Relaxed point defects in La3Au3Sb4 (I-43d)

Each is one defect in a periodic cell, named by the atoms that it adds and removes. Nearby atoms may have rearranged, and its site needn't be the most stable one. Unless it was free, the lattice is the bulk crystal's, which may come from another functional.

One interstitial H atom (Au18HLa18Sb24, charge +1), loosely relaxed in r2SCAN+rVV10:
61
Lattice="0 -10.1578 0 0 0 10.1578 -15.2367 -5.0789 5.0789" pbc="T T T"
Sb -0.852 -5.96 0.88
Sb -3.384 -1.651 1.682
La -3.846 -5.065 2.548
La -6.388 -10.159 2.55
Au -1.281 -10.116 2.555
Sb -3.428 -8.472 3.409
Sb -6.764 -6.754 3.418
La -10.132 -7.638 3.822
Au -5.037 -2.496 3.811
La -0.007 -7.61 3.888
Sb -9.312 -11.014 4.219
Sb -11.047 -4.214 4.216
Sb -0.879 -4.22 4.23
La -12.66 -11.368 5.06
Au -7.578 -8.893 5.108
Au -12.654 -6.36 5.055
Au -2.538 -6.344 5.073
La -7.596 -3.79 5.068
La -2.521 -1.25 5.094
Sb -14.558 -14.556 5.747
Sb -4.212 -4.204 5.945
Sb -5.928 -11.02 5.964
Au -10.146 -12.722 6.334
La -15.215 -7.678 6.407
La -5.064 -7.616 6.376
H -13.489 -13.533 6.803
Sb -11.855 -8.483 6.763
Sb -1.685 -8.464 6.777
Sb -8.465 -6.747 6.755
La -8.904 -10.158 7.61
La -11.389 -5.106 7.626
La -1.299 -5.069 7.629
Au -6.35 -5.045 7.606
Au -13.973 -10.214 7.656
Au -3.804 -10.174 7.655
Sb -11.824 -11.841 8.473
Sb -8.494 -3.395 8.471
Sb -1.647 -1.661 8.51
Au -10.116 -7.612 8.885
La -5.057 -2.543 8.914
Sb -5.964 -9.294 9.301
Sb -14.383 -5.931 9.283
Sb -4.234 -5.922 9.31
Au -12.645 -13.969 10.142
Au -7.602 -11.433 10.139
La -12.684 -8.871 10.144
La -2.587 -8.824 10.153
La -7.607 -6.326 10.158
Au -2.503 -3.806 10.199
Sb -9.295 -9.298 11.012
Sb -11.004 -5.95 11.02
La -10.134 -12.698 11.439
Au -15.219 -7.636 11.428
Au -5.091 -7.621 11.441
Sb -13.543 -11.836 11.826
Sb -6.775 -3.395 11.849
La -13.944 -5.072 12.628
Au -11.434 -10.128 12.665
Au -8.901 -5.095 12.726
Sb -13.573 -8.469 13.56
Au -15.196 -12.643 13.959

One interstitial H atom (Au18HLa18Sb24, charge -1), relaxed in r2SCAN+rVV10:
61
Lattice="0 -10.1578 0 0 0 10.1578 -15.2367 -5.0789 5.0789" pbc="T T T"
Sb -0.847 -5.975 0.905
Sb -3.419 -1.597 1.67
La -6.452 -10.185 2.514
Au -1.286 -10.108 2.539
La -3.911 -5.13 2.524
Sb -3.444 -8.482 3.434
Sb -6.804 -6.795 3.402
Au -5.096 -2.523 3.72
La -10.175 -7.639 3.81
La -0.012 -7.61 3.867
Sb -9.342 -11.021 4.206
Sb -11.059 -4.212 4.196
Sb -0.903 -4.202 4.226
Au -12.682 -6.344 5.039
La -7.629 -3.804 5.042
La -12.708 -11.412 5.077
Au -7.626 -8.911 5.097
Au -2.563 -6.315 5.087
La -2.558 -1.275 5.074
Sb -4.27 -4.167 5.831
Sb -14.385 -14.348 5.936
Sb -5.961 -11.041 5.926
Au -10.162 -12.724 6.325
La -15.183 -7.573 6.402
La -5.083 -7.643 6.351
Sb -8.503 -6.766 6.742
Sb -11.859 -8.49 6.764
Sb -1.719 -8.458 6.765
La -8.925 -10.181 7.619
La -11.467 -5.081 7.615
Au -6.361 -5.104 7.552
Au -13.986 -10.172 7.664
Au -3.835 -10.168 7.65
La -1.449 -5 7.698
H -3.455 -4.183 8.054
Sb -8.507 -3.427 8.443
Sb -11.849 -11.845 8.478
Sb -1.642 -1.64 8.498
La -4.919 -2.68 8.804
Au -10.143 -7.6 8.881
Au -0.004 -7.559 8.871
Sb -5.984 -9.322 9.283
Sb -14.402 -5.924 9.309
Sb -4.253 -5.967 9.37
Au -7.531 -11.497 10.076
La -2.549 -8.855 10.149
La -7.607 -6.357 10.142
Au -12.672 -13.973 10.182
La -12.701 -8.872 10.156
Au -2.419 -3.783 10.446
Sb -9.312 -9.324 10.996
Sb -11.034 -5.959 11.017
La -10.145 -12.691 11.398
Au -5.105 -7.692 11.438
Au -15.232 -7.64 11.428
Sb -13.57 -11.827 11.819
Sb -6.805 -3.427 11.81
Au -11.465 -10.14 12.677
La -14.023 -5.056 12.695
Au -8.923 -5.108 12.697
Sb -13.611 -8.483 13.566
